Relaxed surfaces of MgZn3Te4 (I-42m)

Miller indices refer to the conventional cell with roughly a = 6.3 Å, c = 12.5 Å. A slab's termination, or an adsorbate's site, needn't be the most stable one. Unless it was free, the lattice is the bulk crystal's, which may come from another functional.

A (102) slab with O added as an adsorbate (4 Mg, 1 O, 16 Te and 12 Zn atoms), relaxed in RPBE with the first 16 atoms held:
33
Lattice="6.3559 0 0 0 17.9388 0 0 0 21.1754" pbc="T T F"
Te 1.419 6.739 5.691
Te 1.651 2.347 5.785
Te 1.576 11.185 5.824
Te 1.604 15.577 5.786
Mg 0.352 0.005 6.55
Zn 0.307 4.496 6.558
Zn 0.307 8.979 6.552
Zn 0.318 13.396 6.577
Mg 3.01 6.725 8.02
Zn 3.001 2.241 8.092
Zn 3.044 11.201 8.067
Zn 3.017 15.667 8.053
Te 4.607 13.442 8.246
Te 4.668 4.419 8.309
Te 4.679 9.021 8.297
Te 4.56 17.922 8.319
Te 1.351 2.203 10.341
Te 1.515 11.168 10.357
Te 1.489 15.738 10.354
Te 1.463 6.746 10.464
Zn 6.212 4.488 10.616
Zn 6.25 8.994 10.589
Zn 6.142 17.909 10.571
Mg 6.186 13.447 10.65
Zn 3.574 6.953 12.056
Zn 3.494 11.251 12.089
Zn 3.48 15.626 12.095
Mg 3.257 1.933 12.362
Te 4.822 9.12 12.85
Te 4.862 17.704 12.909
Te 5.003 4.915 12.988
Te 4.616 13.434 12.991
O 3.658 3.542 13.239

A (102) slab with O added as an adsorbate (4 Mg, 1 O, 16 Te and 12 Zn atoms), relaxed in RPBE with the first 16 atoms held:
33
Lattice="6.3559 0 0 0 17.9388 0 0 0 21.1754" pbc="T T F"
Te 1.419 6.739 5.691
Te 1.651 2.347 5.785
Te 1.576 11.185 5.824
Te 1.604 15.577 5.786
Mg 0.352 0.005 6.55
Zn 0.307 4.496 6.558
Zn 0.307 8.979 6.552
Zn 0.318 13.396 6.577
Mg 3.01 6.725 8.02
Zn 3.001 2.241 8.092
Zn 3.044 11.201 8.067
Zn 3.017 15.667 8.053
Te 4.607 13.442 8.246
Te 4.668 4.419 8.309
Te 4.679 9.021 8.297
Te 4.56 17.922 8.319
Te 1.38 2.24 10.337
Te 1.348 6.66 10.376
Te 1.568 11.16 10.427
Te 1.512 15.777 10.355
Zn 6.183 0 10.571
Zn 6.145 4.46 10.603
Zn 6.233 8.973 10.623
Mg 6.24 13.463 10.633
Mg 3.51 2.191 12.111
Zn 3.613 11.428 12.093
Zn 3.512 15.784 12.084
Zn 3.232 6.429 12.219
Te 4.804 4.488 12.917
Te 4.876 17.873 12.903
O 3.382 8.138 13.017
Te 4.942 9.316 12.974
Te 4.697 13.625 12.985

A (102) slab with S added as an adsorbate (4 Mg, 1 S, 16 Te and 12 Zn atoms), relaxed in RPBE with the first 16 atoms held:
33
Lattice="6.3559 0 0 0 17.9388 0 0 0 21.1754" pbc="T T F"
Te 1.419 6.739 5.691
Te 1.651 2.347 5.785
Te 1.576 11.185 5.824
Te 1.604 15.577 5.786
Mg 0.352 0.005 6.55
Zn 0.307 4.496 6.558
Zn 0.307 8.979 6.552
Zn 0.318 13.396 6.577
Mg 3.01 6.725 8.02
Zn 3.001 2.241 8.092
Zn 3.044 11.201 8.067
Zn 3.017 15.667 8.053
Te 4.607 13.442 8.246
Te 4.668 4.419 8.309
Te 4.679 9.021 8.297
Te 4.56 17.922 8.319
Te 1.5 2.199 10.38
Te 1.368 6.741 10.401
Te 1.486 11.125 10.377
Te 1.49 15.723 10.358
Zn 6.292 4.431 10.515
Zn 6.162 8.976 10.6
Zn 6.185 17.911 10.602
Mg 6.185 13.43 10.658
Zn 3.464 11.19 12.125
Zn 3.478 15.645 12.117
Mg 3.605 2.25 12.28
Zn 3.185 6.906 12.322
S 5.535 3.778 12.659
Te 4.722 8.978 12.861
Te 4.838 17.753 12.901
Te 4.591 13.401 12.984
Te 3.574 4.763 13.856

A (102) slab with S added as an adsorbate (4 Mg, 1 S, 16 Te and 12 Zn atoms), relaxed in RPBE with the first 16 atoms held:
33
Lattice="6.3559 0 0 0 17.9388 0 0 0 21.1754" pbc="T T F"
Te 1.419 6.739 5.691
Te 1.651 2.347 5.785
Te 1.576 11.185 5.824
Te 1.604 15.577 5.786
Mg 0.352 0.005 6.55
Zn 0.307 4.496 6.558
Zn 0.307 8.979 6.552
Zn 0.318 13.396 6.577
Mg 3.01 6.725 8.02
Zn 3.001 2.241 8.092
Zn 3.044 11.201 8.067
Zn 3.017 15.667 8.053
Te 4.607 13.442 8.246
Te 4.668 4.419 8.309
Te 4.679 9.021 8.297
Te 4.56 17.922 8.319
Te 1.408 2.201 10.358
Te 1.506 11.182 10.351
Te 1.497 15.755 10.352
Te 1.436 6.725 10.482
Zn 6.202 4.403 10.594
Zn 6.245 9.002 10.603
Zn 6.156 17.924 10.559
Mg 6.186 13.468 10.652
Zn 3.569 7.007 12.036
Zn 3.483 11.311 12.082
Zn 3.496 15.68 12.09
Mg 3.224 1.994 12.497
Te 4.795 9.177 12.846
Te 4.883 17.762 12.889
Te 5.124 5.068 12.999
Te 4.616 13.484 12.989
S 3.338 3.78 14.037

A (102) slab with S added as an adsorbate (4 Mg, 1 S, 16 Te and 12 Zn atoms), relaxed in RPBE with the first 16 atoms held:
33
Lattice="6.3559 0 0 0 17.9388 0 0 0 21.1754" pbc="T T F"
Te 1.419 6.739 5.691
Te 1.651 2.347 5.785
Te 1.576 11.185 5.824
Te 1.604 15.577 5.786
Mg 0.352 0.005 6.55
Zn 0.307 4.496 6.558
Zn 0.307 8.979 6.552
Zn 0.318 13.396 6.577
Mg 3.01 6.725 8.02
Zn 3.001 2.241 8.092
Zn 3.044 11.201 8.067
Zn 3.017 15.667 8.053
Te 4.607 13.442 8.246
Te 4.668 4.419 8.309
Te 4.679 9.021 8.297
Te 4.56 17.922 8.319
Te 1.388 2.213 10.339
Te 1.458 15.786 10.32
Te 1.448 6.655 10.409
Te 1.532 11.121 10.44
Zn 6.141 17.919 10.546
Zn 6.201 4.444 10.611
Zn 6.264 8.905 10.596
Mg 6.198 13.466 10.676
Mg 3.534 2.183 12.104
Zn 3.514 6.593 12.057
Zn 3.575 10.891 12.105
Zn 3.121 15.958 12.408
Te 4.825 8.727 12.845
Te 4.827 4.482 12.901
Te 4.868 17.838 12.892
Te 4.876 12.919 13.211
S 2.864 14.172 13.785

A (102) slab with S added as an adsorbate (4 Mg, 1 S, 16 Te and 12 Zn atoms), relaxed in RPBE with the first 16 atoms held:
33
Lattice="6.3559 0 0 0 17.9388 0 0 0 21.1754" pbc="T T F"
Te 1.419 6.739 5.691
Te 1.651 2.347 5.785
Te 1.576 11.185 5.824
Te 1.604 15.577 5.786
Mg 0.352 0.005 6.55
Zn 0.307 4.496 6.558
Zn 0.307 8.979 6.552
Zn 0.318 13.396 6.577
Mg 3.01 6.725 8.02
Zn 3.001 2.241 8.092
Zn 3.044 11.201 8.067
Zn 3.017 15.667 8.053
Te 4.607 13.442 8.246
Te 4.668 4.419 8.309
Te 4.679 9.021 8.297
Te 4.56 17.922 8.319
Te 1.388 2.198 10.324
Te 1.481 6.678 10.447
Te 1.491 11.17 10.411
Te 1.479 15.729 10.351
Zn 6.222 4.437 10.629
Zn 6.275 8.98 10.56
Zn 6.174 17.897 10.573
Mg 6.135 13.442 10.667
Zn 3.632 6.526 11.978
Mg 3.516 2.132 12.097
Zn 3.475 15.728 12.09
S 5.176 8.2 12.521
Zn 3.153 11.404 12.487
Te 4.84 4.397 12.911
Te 4.861 17.807 12.897
Te 4.582 13.542 13.009
Te 3.666 9.404 14.071

A (102) slab (4 Mg, 16 Te and 12 Zn atoms), relaxed in RPBE with the first 16 atoms held:
32
Lattice="6.3559 0 0 0 17.9388 0 0 0 21.1754" pbc="T T F"
Te 1.419 6.739 5.691
Te 1.651 2.347 5.785
Te 1.576 11.185 5.824
Te 1.604 15.577 5.786
Mg 0.352 0.005 6.55
Zn 0.307 4.496 6.558
Zn 0.307 8.979 6.552
Zn 0.318 13.396 6.577
Mg 3.01 6.725 8.02
Zn 3.001 2.241 8.092
Zn 3.044 11.201 8.067
Zn 3.017 15.667 8.053
Te 4.607 13.442 8.246
Te 4.668 4.419 8.309
Te 4.679 9.021 8.297
Te 4.56 17.922 8.319
Te 1.383 2.229 10.357
Te 1.427 6.712 10.428
Te 1.5 11.133 10.376
Te 1.49 15.734 10.366
Zn 6.2 4.484 10.625
Zn 6.22 8.953 10.607
Zn 6.179 17.91 10.582
Mg 6.188 13.428 10.656
Mg 3.54 2.21 12.112
Zn 3.49 6.756 12.103
Zn 3.483 11.178 12.12
Zn 3.484 15.659 12.117
Te 4.749 8.969 12.846
Te 4.782 4.575 12.889
Te 4.829 17.808 12.889
Te 4.597 13.416 12.982
